Relaxed structures: amorphous SiO2/HfO2 with an oxide layer of 50% Ho and 50% In

Each slab has the added oxide between SiO2 below and HfO2 above. Learned potentials melted, quenched and relaxed it. DFT then relaxed only its middle, for up to 12 steps.

A slab (Hf24Ho4In4O108Si24), relaxed in r2SCAN:
164
Lattice="10.5 0 0 0 10.5 0 0 0 29" pbc="T T F"
O 6.726 3.791 5.127
O 4.233 2.712 5.196
O 1.91 1.123 5.586
O 9.252 4.657 5.623
Si 5.255 3.833 5.812
O 4.84 5.424 5.79
O 0.233 6.815 5.94
O 0.331 9.541 5.962
Si 3.357 1.663 6.113
Si 7.985 3.82 6.154
O 4.16 0.255 6.34
O 8.543 8.26 6.415
O 8.288 2.269 6.473
Si 10.364 5.351 6.578
Si 10.164 8.204 6.575
Si 1.011 0.326 6.687
O 1.026 4.237 6.721
O 6.202 9.382 6.814
O 4.175 7.852 6.946
Si 4.406 6.244 7.156
Si 4.647 9.438 7.194
O 10.489 1.35 7.393
O 2.946 2.609 7.394
O 5.408 3.419 7.408
O 7.623 4.59 7.545
O 3.037 5.492 7.547
Si 7.622 9.087 7.468
Si 8.918 1.454 7.711
Si 2.288 4.052 7.722
O 8.337 10.475 7.805
O 1.908 10.267 7.912
O 9.9 5.67 8.11
O 10.433 8.205 8.189
Si 6.268 4.406 8.398
O 5.475 5.844 8.365
O 4.267 9.809 8.735
O 7.386 8.302 8.853
O 8.599 2.178 9.109
Si 10.288 6.881 9.116
Si 2.735 9.957 9.235
O 2.153 3.89 9.355
O 6.481 3.735 9.828
O 1.12 6.4 9.908
O 2.283 8.588 9.884
Si 7.42 2.44 10.198
O 9.126 7.03 10.235
Si 7.687 7.798 10.348
O 6.623 1.053 10.371
O 2.714 0.536 10.475
Si 2.23 7.233 10.711
O 3.655 6.377 10.775
O 6.46 6.801 10.751
O 0.021 0.438 11.1
In 3.063 4.173 11.129
O 7.762 9.022 11.357
Si 5.069 7.107 11.548
O 4.654 8.648 11.525
Ho 4.935 0.272 11.603
O 8.079 2.716 11.645
Si 1.479 0.67 11.65
Ho 8.526 0.372 11.838
O 4.604 3.043 12.108
O 1.691 7.444 12.209
O 1.747 2.118 12.317
O 1.814 10.015 12.756
O 5.224 6.273 12.907
O 6.626 0.944 13.036
Ho 6.555 3.325 13.153
O 2.726 4.552 13.187
Si 1.768 8.545 13.386
O 4.052 0.847 13.456
Hf 3.166 2.509 13.692
O 8.1 4.739 14.028
O 8.258 9.789 14.039
O 5.687 9.146 14.092
O 3.139 8.152 14.193
Si 6.724 10.357 14.226
O 0.475 8.399 14.337
In 3.962 5.709 14.427
O 0.147 3.817 14.818
O 8.407 2.32 14.902
Si 9.069 3.865 14.983
O 5.523 4.277 14.986
Si 4.438 8.709 15.041
Hf 9.415 8.788 15.43
O 6.576 0.633 15.641
O 2.968 2.864 15.678
O 4.967 7.295 15.741
In 6.953 5.677 15.777
O 3.983 9.884 16.003
O 8.45 7.197 16.105
Si 7.916 1.371 16.16
In 1.51 4.245 16.254
O 8.963 0.134 16.431
O 3.128 5.584 16.383
O 8.649 4.384 16.475
O 10.398 8.696 17.226
Ho 4.22 3.581 17.447
O 7.68 2.218 17.502
O 5.807 5.285 17.613
O 0.324 5.181 17.745
Hf 4.307 6.999 17.841
O 5.098 1.629 17.879
O 5.709 8.702 17.864
Hf 4.106 10.197 17.959
O 10.247 1.817 18.081
Hf 9.693 6.951 18.135
O 3.136 8.444 18.241
Hf 9.185 3.594 18.347
O 2.223 3.435 18.446
Hf 9.557 10.218 18.433
O 2.541 0.687 18.552
O 8.347 5.603 18.76
O 3.367 5.705 19.044
O 8.572 8.388 18.992
O 7.789 0.21 19.242
Hf 6.45 1.771 19.342
Hf 1.283 1.801 19.425
Hf 6.563 5.119 19.524
Hf 1.554 5.199 19.506
Hf 6.705 8.891 19.52
O 7.784 3.361 19.703
O 5.278 3.522 19.837
O 0.288 6.798 19.791
O 5.693 6.994 19.842
O 5.324 10.464 19.904
O 0.167 0.101 19.972
O 0.129 3.619 19.958
O 1.355 1.757 21.599
O 6.605 1.759 21.598
O 1.353 5.247 21.6
O 6.604 5.249 21.6
O 1.351 8.748 21.596
O 6.601 8.753 21.594
O 4.078 1.75 21.799
O 9.326 1.751 21.792
O 4.075 5.247 21.799
O 9.325 5.25 21.796
O 4.073 8.745 21.792
O 9.324 8.751 21.787
Hf 10.439 0.001 22.078
Hf 5.192 3.499 22.086
Hf 10.442 3.5 22.082
Hf 5.187 6.997 22.082
Hf 10.438 7 22.079
Hf 5.187 10.497 22.08
Hf 2.603 1.747 23.186
Hf 7.853 1.749 23.182
Hf 2.602 5.245 23.187
Hf 7.853 5.25 23.185
Hf 2.6 8.743 23.183
Hf 7.852 8.749 23.178
O 1.305 0.001 23.552
O 6.556 0.003 23.552
O 1.308 3.5 23.56
O 3.751 3.495 23.612
O 6.559 3.503 23.561
O 9.001 3.498 23.606
O 1.305 6.997 23.555
O 3.746 6.997 23.61
O 6.557 7.004 23.553
O 8.998 7.003 23.604
O 3.745 10.492 23.605
O 8.998 10.497 23.603

A slab (Hf24Ho4In4O108Si24), relaxed in r2SCAN:
164
Lattice="10.5 0 0 0 10.5 0 0 0 30" pbc="T T F"
O 2.177 1.953 5.419
O 4.917 3.121 5.681
O 10.025 1.533 5.837
O 7.594 2.522 5.933
O 1.139 9.95 5.939
O 7.888 10.375 6.066
Si 1.027 1.058 6.197
Si 3.613 2.255 6.192
O 4.228 0.771 6.366
Si 8.544 1.323 6.482
Si 6.32 3.353 6.518
O 6.665 4.953 6.525
O 7.317 7.693 6.463
O 0.892 7.412 6.678
O 9.104 5.886 6.798
O 3.289 8.769 6.817
O 0.946 4.78 7.02
Si 1.653 8.799 6.986
Si 7.544 6.204 7.106
Si 7.343 9.203 7.066
Si 0.102 6.146 7.327
Si 4.272 9.977 7.335
O 3.107 3.1 7.492
O 5.803 9.532 7.458
O 1.308 1.248 7.803
O 6.145 2.661 7.996
Si 2.081 4.221 8.027
O 8.712 1.345 8.126
O 8.376 9.32 8.346
O 3.034 5.487 8.383
O 1.35 9.315 8.528
O 3.615 0.023 8.72
O 7.179 6.339 8.684
Si 2.012 0.276 8.914
O 10.498 6.438 8.907
Si 8.544 0.18 9.25
Si 5.715 2.97 9.538
O 1.567 3.741 9.537
O 5.031 4.417 9.692
Si 3.952 5.599 9.675
O 4.764 6.96 9.7
Si 6.399 7.006 10.004
O 7.182 0.391 10.052
O 6.596 8.58 10.138
O 4.598 1.995 10.182
O 9.774 0.209 10.322
O 2.192 0.774 10.427
O 7.06 2.945 10.432
Si 10.365 6.796 10.485
O 2.876 5.527 10.945
O 1.041 7.8 10.941
Si 3.756 0.9 10.992
Si 1.566 4.472 11.007
O 8.975 7.316 11.068
Si 6.357 9.926 11.123
O 4.65 10.007 11.149
O 0.155 5.3 11.159
O 6.551 6.221 11.446
Si 7.271 2.204 11.861
Si 9.774 0.412 11.961
O 6.385 0.92 12.185
O 8.903 1.871 12.154
In 2.393 7.47 12.323
O 1.577 3.771 12.447
O 3.38 1.287 12.529
O 6.687 9.034 12.506
O 0.697 0.803 12.62
O 9.207 9.639 12.712
O 7.011 3.483 12.87
Hf 8.373 7.775 12.945
O 4.29 7.271 13.048
Hf 5.667 5.782 13.215
O 2.631 9.406 13.171
Si 2.152 0.477 13.257
Ho 9.887 3.872 13.309
O 4.09 4.573 13.405
In 4.853 9.251 13.419
O 8.96 5.805 13.525
O 1.341 6.409 13.917
O 6.827 7.154 14.243
Si 6.933 3.3 14.535
Hf 2.527 4.624 14.512
O 5.987 2.046 14.746
O 2.215 0.881 14.793
O 0.898 3.305 14.862
O 9.559 7.888 14.891
O 8.476 3.426 14.987
O 6.287 4.734 14.983
Si 0.429 7.005 15.152
O 4.774 9.578 15.424
Ho 8.099 5.886 15.595
O 3.244 6.108 15.764
O 10.436 5.642 15.947
In 5.158 0.986 16.181
O 1.242 8.028 16.157
Hf 1.624 2.04 16.261
O 2.972 3.627 16.324
Ho 3.478 8.216 16.527
O 0.529 0.394 17.064
In 10.05 8.929 17.125
O 3.346 1.024 17.193
O 6.752 1.528 17.416
O 8.292 4.469 17.633
Hf 3.637 5.19 17.587
O 4.736 6.884 17.629
O 8.866 7.078 17.567
O 0.278 2.984 17.744
Hf 10.261 4.908 17.832
O 5.203 4.098 18.069
O 1.65 5.856 18.056
O 8.812 10.242 18.196
Hf 6.903 3.296 18.445
O 5.23 9.685 18.466
Hf 10.276 1.197 18.748
O 2.866 8.722 18.915
Hf 6.981 0.149 19.024
Hf 3.561 0.309 19.02
O 8.458 2.007 19.282
O 0.014 8.317 19.288
O 1.737 1.385 19.367
O 5.211 1.58 19.404
Hf 1.655 7.2 19.56
Hf 8.619 7.308 19.568
Ho 5.292 7.561 19.556
O 7.231 8.698 19.733
O 10.248 5.733 19.796
O 3.436 5.94 19.858
O 7.005 5.984 19.869
O 6.866 3.377 20.654
O 3.386 3.294 20.821
O 10.428 3.28 20.784
O 7.01 0.767 21.032
O 10.252 0.801 20.971
O 3.457 0.732 21.051
Hf 1.664 2.301 21.241
Hf 5.11 2.344 21.271
Hf 8.664 2.345 21.316
O 8.656 6.748 21.621
O 1.642 6.752 21.622
O 5.144 6.751 21.616
Hf 3.414 5.218 21.819
Hf 6.919 5.215 21.818
Hf 10.414 5.214 21.82
O 1.663 4.229 22.317
O 5.164 4.231 22.316
O 8.663 4.225 22.326
O 1.647 9.322 22.298
O 5.152 9.324 22.287
O 8.647 9.318 22.301
Hf 3.394 10.423 22.835
Hf 6.895 10.423 22.847
Hf 10.393 10.421 22.846
O 1.653 1.259 23.001
O 5.151 1.259 23.003
O 8.654 1.255 23.019
Hf 1.65 7.654 23.427
Hf 5.151 7.659 23.422
Hf 8.653 7.651 23.429
O 3.403 6.404 23.559
O 6.904 6.406 23.556
O 10.404 6.4 23.565
O 3.406 8.845 24.139
O 6.893 8.844 24.147
O 10.399 8.841 24.147

A slab (Hf24Ho4In4O108Si24), relaxed in r2SCAN:
164
Lattice="10.5 0 0 0 10.5 0 0 0 29" pbc="T T F"
O 4.544 0.043 5.337
O 7.251 0.693 5.253
O 0.292 7.362 5.284
O 1.915 9.595 5.409
O 9.718 9.804 5.369
O 3.735 7.748 5.478
O 5.562 2.706 5.727
O 0.119 4.393 5.701
Si 5.759 1.071 5.89
Si 0.486 8.895 5.853
Si 3.477 9.357 5.859
Si 8.717 0.44 5.985
O 9.642 1.796 5.983
O 4.323 5.068 5.983
Si 0.344 5.976 6.18
Si 3.5 6.407 6.44
Si 5.507 4.121 6.599
Si 10.071 3.192 6.696
O 6.832 5.11 6.73
O 1.92 6.02 6.658
O 9.479 6.137 7.11
O 5.866 0.78 7.486
O 8.721 3.647 7.46
O 0.529 8.757 7.487
O 3.595 9.379 7.487
O 8.28 10.356 7.456
Si 8.234 5.179 7.597
O 0.654 3.058 7.912
O 4.152 6.838 7.867
O 6.113 8.684 7.873
O 5.189 3.599 8.107
Si 6.819 10.139 8.139
Si 4.563 8.34 8.291
O 0.574 0.648 8.483
Si 0.458 9.596 8.86
O 7.915 5.521 9.14
Si 0.398 2.086 9.166
O 9.348 2.114 9.62
Si 5.301 3.759 9.689
O 6.98 10.455 9.714
O 1.723 9.142 9.763
O 9.714 9.196 9.799
O 4.273 8.624 9.88
O 6.719 3.021 10.063
O 5.18 5.301 10.071
O 1.455 2.418 10.324
O 3.342 0.6 10.445
O 4.067 3.062 10.492
Si 8.198 2.67 10.585
Si 3.059 9.511 10.568
Si 8.32 5.569 10.705
O 9.284 6.836 10.895
Si 2.904 2.058 10.971
O 8.835 4.066 11.186
Si 9.433 8.436 11.205
Si 7.157 10.488 11.335
O 7.982 1.464 11.703
In 4.145 5.84 11.675
O 7.101 5.803 11.718
O 8.086 9.198 11.745
O 2.332 6.47 11.905
O 5.795 10.475 12.113
O 2.907 9.222 12.151
O 10.475 8.483 12.434
O 2.778 2.218 12.581
O 0.194 2.402 13.307
Si 6.778 5.569 13.282
O 5.19 5.609 13.394
Hf 1.923 7.733 13.366
Ho 4.485 9.82 13.658
Si 1.69 2.427 13.819
Ho 8.655 2.441 13.894
O 0.62 6.218 14.011
O 7.301 4.227 14.087
O 7.661 6.642 14.133
In 9.478 7.691 14.237
O 3.68 7.809 14.281
O 7.406 1.03 14.744
O 2.041 3.79 14.708
O 2.009 1.185 14.811
O 0.786 8.679 15.016
O 6.113 9.235 15.005
O 8.719 9.29 15.324
O 9.453 3.744 15.595
O 3.574 9.906 15.641
Si 7.334 10.16 15.584
Hf 0.629 5.154 15.664
Hf 7.809 5.308 15.936
O 9.508 6.342 16.106
Si 2.777 0.675 16.16
Ho 4.793 8.097 16.316
O 9.825 0.989 16.459
In 3.241 3.84 16.546
O 3.823 1.833 16.622
Hf 10.417 9.57 16.562
O 2.218 5.939 16.71
O 6.768 6.798 16.716
O 5.042 4.648 17.063
O 7.148 10.384 17.171
O 1.676 0.375 17.325
O 1.037 3.651 17.309
Hf 9.708 2.679 17.386
O 8.259 4.485 17.772
O 1.116 8.567 17.929
O 9.103 8.785 18.043
O 4.579 9.799 17.999
O 4.423 7.095 18.358
In 7.856 7.148 18.437
O 8.194 1.926 18.538
Hf 2.172 7.011 18.515
Ho 4.731 1.539 18.701
O 3.301 3.44 18.802
Hf 4.852 4.963 19.011
Hf 8.062 10.356 18.991
O 0.561 5.927 19.125
Hf 1.52 10.054 19.32
O 5.975 3.256 19.355
Hf 1.383 4.129 19.379
O 10.069 3.309 19.465
O 6.833 8.56 19.476
Hf 7.887 3.672 19.554
Hf 4.845 8.798 19.577
O 10.136 0.291 19.7
O 6.759 5.707 19.722
O 3.019 0.762 19.847
O 2.776 8.476 19.84
O 6.357 0.551 19.881
O 3.008 5.645 19.861
O 1.302 9.84 21.449
O 8.298 9.839 21.448
O 1.301 4.589 21.452
O 4.801 4.587 21.45
O 8.298 4.59 21.453
O 4.799 9.836 21.451
O 1.301 1.866 21.645
O 4.8 1.863 21.646
O 8.299 1.865 21.644
O 1.299 7.114 21.643
O 4.8 7.112 21.645
O 8.299 7.114 21.645
Hf 3.049 0.749 21.936
Hf 6.549 0.749 21.936
Hf 10.05 0.752 21.932
Hf 3.048 5.998 21.934
Hf 6.549 5.998 21.936
Hf 10.049 6 21.936
Hf 1.301 3.334 23.036
Hf 4.801 3.333 23.034
Hf 8.3 3.334 23.036
Hf 1.301 8.585 23.032
Hf 4.8 8.582 23.034
Hf 8.3 8.585 23.032
O 3.051 4.625 23.407
O 6.547 4.625 23.408
O 10.05 4.628 23.409
O 3.049 9.875 23.408
O 6.55 9.876 23.407
O 10.049 9.878 23.402
O 3.05 2.184 23.463
O 6.551 2.184 23.462
O 10.05 2.186 23.46
O 3.049 7.434 23.459
O 6.55 7.434 23.461
O 10.05 7.437 23.46

A slab (Hf24Ho4In4O108Si24), relaxed in r2SCAN:
164
Lattice="10.5 0 0 0 10.5 0 0 0 29" pbc="T T F"
O 6.674 5.241 5.245
O 9.338 4.465 5.385
O 5.724 2.921 5.489
O 8.583 6.984 5.474
O 5.652 0.36 5.618
O 3.814 4.537 5.7
O 0.122 8.522 5.716
O 7.84 9.416 5.713
O 0.932 2.723 5.761
Si 5.435 4.437 5.943
Si 8.158 5.497 5.874
O 5.369 8.294 5.865
O 1.144 0.239 5.959
O 3.397 1.702 6.052
O 3.029 6.829 6.081
Si 9.041 8.372 6.13
Si 5.002 1.686 6.235
Si 0.051 3.935 6.339
Si 6.322 9.556 6.279
Si 1.845 1.586 6.462
O 1.177 5.092 6.561
O 2.973 9.179 6.606
Si 1.333 9.261 6.563
Si 2.759 5.348 6.662
Si 4.019 7.942 6.697
O 5.596 4.886 7.506
O 8.157 5.403 7.502
O 9.838 3.473 7.734
O 5.412 1.902 7.78
O 8.956 8.503 7.752
O 6.14 9.698 7.896
O 1.737 1.59 8.081
O 4.577 7.365 8.133
O 0.969 8.95 8.12
O 3.217 5.222 8.245
Si 8.679 4.283 8.552
Si 4.744 5.787 8.559
O 9.903 0.354 8.814
Si 9.995 9.21 8.765
O 7.448 3.324 9.01
Si 6.164 2.299 9.173
Si 0.673 1.275 9.298
Si 6.212 9.883 9.513
O 6.741 0.887 9.752
O 9.37 4.875 9.885
O 0.033 2.519 10.117
O 5.028 2.817 10.143
O 5.024 5.662 10.106
O 9.86 8.557 10.222
O 7.277 8.868 10.2
O 4.793 9.606 10.327
O 1.609 0.56 10.435
O 1.498 4.736 10.456
Si 0.092 4.072 10.604
Ho 3.551 4.19 10.614
Si 8.594 9.019 11.138
O 8.828 10.486 11.664
Si 4.399 9.466 11.898
Si 1.972 0.955 11.957
O 2.623 2.493 12.028
O 10.193 3.968 12.226
O 3.243 0.027 12.424
O 8.492 7.909 12.36
O 3.781 8.046 12.419
O 5.756 9.828 12.742
O 3.993 4.472 12.86
O 0.762 0.913 13.004
In 9.16 1.442 13.003
O 1.066 6.274 12.973
Si 3.097 3.244 13.428
Si 0.427 4.866 13.386
O 7.099 1.572 13.519
Ho 5.544 5.909 13.613
Hf 2.308 7.603 13.843
Si 6.591 0.117 13.903
Si 8.357 8.2 13.933
O 1.66 3.876 14.051
O 8.044 9.798 14.21
O 3.681 2.253 14.495
O 7.009 7.474 14.506
O 9.895 4.839 14.621
O 3.965 6.797 14.697
O 9.686 8.006 14.841
O 1.94 9.277 14.816
O 9.625 1.599 15.038
Ho 3.438 0.34 15.328
O 6.098 4.817 15.269
O 5.703 10.26 15.274
O 1.627 6.631 15.635
In 0.525 2.926 15.694
Ho 10.287 10.166 15.698
In 10.117 6.268 16.14
O 1.631 1.159 16.312
In 6.698 8.614 16.343
Hf 3.318 6.158 16.519
O 8.126 6.644 16.972
O 8.393 9.721 16.979
O 0.126 4.294 17.146
O 3.145 4.312 17.099
Hf 6.629 5.132 17.096
O 5.293 6.785 17.075
O 3.708 0.226 17.591
O 10.347 0.516 17.855
O 8.046 3.953 18.029
O 3.041 7.287 18.149
O 10.466 7.261 18.061
O 5.501 3.87 18.344
Hf 1.79 0.649 18.358
O 6.189 9.026 18.363
Hf 8.619 0.186 18.702
O 6.805 1.26 18.869
Hf 8.544 7.144 18.932
O 1.579 2.558 19.006
Hf 3.317 3.869 19
Hf 5.049 0.179 19.076
Hf 10.49 3.9 19.086
O 6.771 6.26 19.141
Hf 5.017 7.313 19.111
O 1.538 9.358 19.226
O 1.577 5.182 19.374
Hf 1.441 7.393 19.357
Hf 7.014 3.196 19.454
O 4.079 1.959 19.685
O 9.095 2.209 19.692
O 8.911 8.995 19.715
O 9.349 5.525 19.776
O 4.124 5.575 19.781
O 4.165 9.03 19.82
O 0.182 0.284 21.348
O 5.431 0.276 21.344
O 0.176 3.793 21.345
O 5.425 3.779 21.339
O 5.432 7.274 21.347
O 0.184 7.298 21.356
O 2.901 0.282 21.54
O 8.151 0.283 21.544
O 2.895 3.782 21.532
O 8.148 3.788 21.538
O 2.902 7.285 21.543
O 8.154 7.287 21.551
Hf 4.012 2.033 21.821
Hf 9.261 2.037 21.825
Hf 4.016 5.531 21.822
Hf 9.266 5.537 21.835
Hf 4.017 9.033 21.827
Hf 9.27 9.037 21.839
Hf 1.428 0.286 22.933
Hf 6.677 0.28 22.932
Hf 1.428 3.785 22.928
Hf 6.673 3.781 22.927
Hf 1.433 7.287 22.938
Hf 6.679 7.28 22.935
O 0.127 2.044 23.299
O 5.376 2.032 23.297
O 0.135 5.541 23.308
O 2.578 5.531 23.349
O 5.38 5.525 23.3
O 0.133 9.045 23.319
O 5.382 9.029 23.305
O 2.571 2.036 23.35
O 7.818 2.033 23.35
O 7.823 5.53 23.359
O 2.577 9.037 23.356
O 7.823 9.034 23.361

A slab (Hf24Ho4In4O108Si24), relaxed in r2SCAN:
164
Lattice="10.5 0 0 0 10.5 0 0 0 29" pbc="T T F"
O 9.456 5.36 5.269
O 6.75 5.894 5.291
O 4.896 7.964 5.265
O 4.37 0.25 5.565
O 0.571 7.324 5.565
O 1.628 4.806 5.651
O 4.18 5.397 5.723
O 2.514 9.02 5.666
Si 5.356 6.507 5.884
O 6.089 2.103 6.032
O 3.513 2.834 6.01
Si 0.357 5.767 6.004
Si 4.083 9.208 5.989
O 0.042 10.028 6.019
Si 8.049 5.33 6.096
Si 1.043 8.726 6.226
Si 3.06 4.377 6.324
Si 4.574 1.642 6.383
O 7.927 3.803 6.604
O 8.487 1.21 6.801
Si 7.349 2.369 7.013
Si 9.803 0.37 7.223
O 8.207 6.273 7.416
O 5.62 6.753 7.467
O 0.142 5.611 7.625
O 4.476 9.098 7.57
O 1.114 8.47 7.818
O 0.369 1.413 7.928
O 2.906 4.525 7.947
O 4.504 1.344 7.988
Si 4.758 7.742 8.404
O 9.441 9.755 8.352
O 6.78 2.412 8.549
Si 9.351 6.058 8.53
O 3.315 7.041 8.57
Si 0.017 8.71 8.976
Si 5.465 1.725 9.23
Si 3.091 5.554 9.203
O 9.737 7.369 9.383
Si 0.294 1.677 9.645
O 8.661 5.069 9.591
O 5.552 7.951 9.788
O 5.89 0.286 9.886
O 10.242 3.155 10.003
O 1.719 5.619 10.117
O 4.325 5.351 10.179
O 0.959 9.13 10.209
O 9.671 0.772 10.422
O 4.965 2.679 10.367
O 1.673 1.406 10.495
O 7.985 9.25 10.735
Si 9.206 4.14 10.79
Si 6.646 10.112 11.088
O 3.362 8.121 11.193
Si 4.939 7.823 11.272
Ho 5.699 4.319 11.402
Si 1.877 8.683 11.439
Si 8.985 10.323 11.515
O 7.929 3.63 11.63
Si 1.228 5.673 11.643
O 10.171 5.105 11.753
O 5.625 9.209 12.004
O 7.555 0.628 12.085
Si 1.895 1.144 12.125
O 1.153 7.321 12.114
O 5.526 6.71 12.265
O 1.98 9.984 12.392
O 3.357 1.625 12.622
O 9.874 9.652 12.608
O 2.008 4.822 12.742
O 0.738 1.873 12.976
O 5.434 3.115 13.216
Si 4.299 2.127 13.845
Ho 7.503 2.302 13.764
In 0.574 3.749 13.801
Ho 6.297 8.069 13.929
Ho 10.42 8.057 13.94
O 9.067 3.782 14.27
O 8.364 8.244 14.384
O 5.144 0.861 14.507
O 0.297 6.038 14.826
O 8.385 0.761 14.945
O 3.377 2.792 15.007
O 6.347 6.19 14.961
O 4.4 8.48 15.075
In 7.931 5.018 15.448
O 6.774 3.249 15.69
O 2.834 5.541 15.775
In 4.503 6.557 15.844
Hf 8.524 9.659 15.881
Si 1.261 5.54 16.013
O 10.419 8.766 15.982
O 0.991 3.901 16.138
Hf 4.829 10.221 16.172
O 6.649 9.012 16.289
Hf 2.967 2.79 16.959
O 3.442 0.834 17.051
O 6.008 0.928 17.444
O 8.502 4.462 17.354
O 0.913 6.334 17.414
Hf 6.737 2.88 17.61
In 10.12 3.088 17.66
O 8.51 1.829 17.846
O 1.257 1.873 17.755
O 4.748 3.432 17.783
O 5.204 6.417 17.767
O 8.344 7.078 17.772
Hf 10.302 8.083 17.926
O 8.937 9.626 17.96
O 4.71 9.177 18.085
Hf 6.495 8.045 18.256
O 2.666 4.242 18.598
O 1.208 9.218 18.671
Hf 5.091 0.315 19.212
Hf 1.496 0.535 19.233
O 6.69 4.334 19.157
Hf 4.694 5.083 19.164
Hf 8.391 5.527 19.191
Hf 8.321 0.478 19.323
O 10.214 4.357 19.322
Hf 1.407 5.545 19.357
O 6.773 9.566 19.525
O 10.207 6.913 19.712
O 3.307 1.242 19.773
O 10.191 1.212 19.822
O 6.653 1.619 19.782
O 3.211 6.465 19.801
O 6.769 6.792 19.819
O 1.457 0.253 21.418
O 4.967 0.254 21.42
O 8.457 0.252 21.423
O 1.457 5.504 21.419
O 4.964 5.504 21.421
O 8.457 5.501 21.422
O 1.456 2.777 21.611
O 4.959 2.779 21.613
O 8.456 2.777 21.619
O 1.458 8.028 21.611
O 4.961 8.028 21.614
O 8.459 8.027 21.616
Hf 3.208 1.664 21.902
Hf 6.707 1.661 21.908
Hf 10.206 1.662 21.905
Hf 3.209 6.914 21.902
Hf 6.71 6.912 21.906
Hf 10.207 6.913 21.904
Hf 1.458 4.248 23
Hf 4.959 4.248 23.003
Hf 8.457 4.247 23.006
Hf 1.46 9.498 23.001
Hf 4.962 9.498 23.003
Hf 8.46 9.497 23.005
O 3.21 0.291 23.371
O 6.709 0.288 23.381
O 10.209 0.29 23.378
O 3.206 3.1 23.426
O 6.705 3.097 23.433
O 10.209 3.1 23.43
O 3.207 5.54 23.372
O 6.708 5.538 23.38
O 10.207 5.54 23.377
O 6.71 8.347 23.432
O 10.211 8.35 23.428
O 3.209 8.35 23.428

A slab (Hf24Ho4In4O108Si24), relaxed in r2SCAN:
164
Lattice="10.5 0 0 0 10.5 0 0 0 29" pbc="T T F"
O 3.771 7.743 5.295
O 9.585 5.311 5.398
O 9.465 2.635 5.521
O 9.933 0.17 5.573
O 1.26 6.575 5.572
O 5.697 9.625 5.575
O 1.648 9.165 5.673
O 7.476 1.032 5.936
Si 2.315 7.725 5.991
O 9.752 8.157 5.951
Si 10.224 6.617 6.136
O 6.062 6.858 6.066
Si 5.131 8.196 6.082
Si 9.016 1.282 6.289
O 4.958 1.707 6.272
Si 9.757 3.975 6.327
Si 0.182 9.459 6.289
Si 6.038 0.501 6.398
O 5.662 4.224 6.64
O 0.708 3.971 7.044
Si 4.71 3.021 7.21
O 3.136 3.356 7.238
Si 5.891 5.716 7.24
O 8.655 4.036 7.515
O 2.402 7.455 7.601
O 9.818 6.382 7.708
O 4.741 8.423 7.653
O 9.345 1.273 7.91
O 0.458 9.829 7.865
O 6.136 0.165 7.958
Si 1.774 3.389 8.109
O 4.539 5.926 8.132
O 7.151 5.95 8.229
Si 8.667 5.42 8.349
Si 3.788 7.325 8.408
O 1.317 1.88 8.54
Si 0.189 0.711 8.698
O 5.104 2.772 8.754
O 1.846 4.215 9.466
Si 5.713 10.371 9.462
O 6.407 8.893 9.754
O 4.187 0.138 9.894
O 9.016 5.41 9.946
O 3.511 7.684 9.952
Si 6.034 2.54 10.139
O 10.313 0.378 10.222
O 6.654 0.981 10.26
O 7.418 3.406 10.271
O 10.146 3.267 10.763
Si 1.183 3.862 10.911
Si 8.731 4.089 10.898
Si 6.283 8.165 11.189
O 5.05 2.758 11.362
O 5.912 6.583 11.364
In 8.958 10.058 11.428
In 3.577 1.348 11.517
Si 3.527 8.27 11.46
O 1.206 5.29 11.669
O 2.111 2.894 11.828
O 4.979 8.931 11.827
O 2.335 9.331 11.753
O 7.684 8.471 11.948
O 10.392 8.644 12.187
O 8.622 4.667 12.398
Ho 10.081 6.472 12.475
O 3.52 6.965 12.479
Si 5.071 6.389 12.799
Si 1.166 9.372 12.912
O 4.736 4.879 13.25
O 0.68 0.401 13.349
O 3.712 0.494 13.349
O 8.634 10.479 13.464
Ho 2.359 4.62 13.56
O 5.846 7.221 13.905
O 0.34 5.058 14.081
O 1.553 8.405 14.13
Si 9.836 0.817 14.222
O 8.815 6.639 14.237
O 9.193 2.366 14.325
Ho 7.594 8.37 14.319
Hf 8.959 4.622 14.575
O 3.294 2.954 14.762
O 5.755 2.205 14.992
Hf 3.993 1.113 15.104
Hf 4.994 4.113 15.133
O 6.971 4.645 15.384
O 3.274 5.544 15.468
In 7.587 1.703 15.657
In 2.826 8.588 15.683
O 9.957 0.381 15.77
O 4.75 9.394 15.758
O 7.11 10.222 15.757
O 2.533 0.144 16.155
O 6.972 7.859 16.443
O 9.464 4.426 16.492
Si 6.139 9.252 16.632
O 4.855 4.357 17.153
Ho 6.673 5.814 17.317
O 2.087 7.558 17.297
O 4.427 1.68 17.491
O 8.404 1.99 17.495
Hf 3.142 5.697 17.471
O 4.755 6.918 17.68
Hf 10.013 0.681 17.8
O 1.24 2.064 17.764
Si 9.945 5.198 17.804
O 1.087 5.194 17.901
O 8.862 6.432 17.879
Hf 2.774 0.653 18.126
O 5.895 9.505 18.198
O 8.828 9.701 18.396
O 1.005 9.981 18.416
Hf 4.888 3.032 18.929
O 6.72 4.216 18.859
O 3.152 4.251 18.994
O 9.783 4.261 19.149
Hf 1.31 3.374 19.233
Hf 8.484 8.006 19.18
Hf 1.576 8.235 19.173
Hf 4.845 8.167 19.245
O 3.308 9.502 19.181
Hf 8.141 2.887 19.271
O 6.665 7.175 19.638
O 10.005 1.748 19.671
O 6.49 1.817 19.721
O 3.039 1.89 19.727
O 3.11 6.972 19.706
O 10.288 7.356 19.726
O 1.362 3.017 21.338
O 4.867 3.016 21.331
O 8.366 3.017 21.334
O 1.367 8.267 21.348
O 4.869 8.268 21.348
O 8.37 8.271 21.349
O 1.366 0.49 21.535
O 4.866 0.488 21.534
O 8.366 0.489 21.542
O 1.368 5.742 21.535
O 4.868 5.742 21.531
O 8.367 5.744 21.536
Hf 3.116 1.606 21.818
Hf 6.616 1.605 21.82
Hf 10.115 1.607 21.823
Hf 3.118 6.859 21.829
Hf 6.617 6.859 21.828
Hf 10.118 6.86 21.83
Hf 1.366 4.27 22.922
Hf 4.866 4.269 22.916
Hf 8.365 4.269 22.92
Hf 1.366 9.524 22.93
Hf 4.866 9.523 22.931
Hf 8.366 9.521 22.934
O 3.117 2.977 23.287
O 6.615 2.975 23.289
O 10.113 2.977 23.295
O 3.118 5.417 23.349
O 6.614 5.416 23.349
O 10.116 5.417 23.35
O 3.116 8.229 23.302
O 6.618 8.227 23.304
O 10.119 8.229 23.305
O 3.116 0.173 23.352
O 6.613 0.17 23.355
O 10.117 0.172 23.356
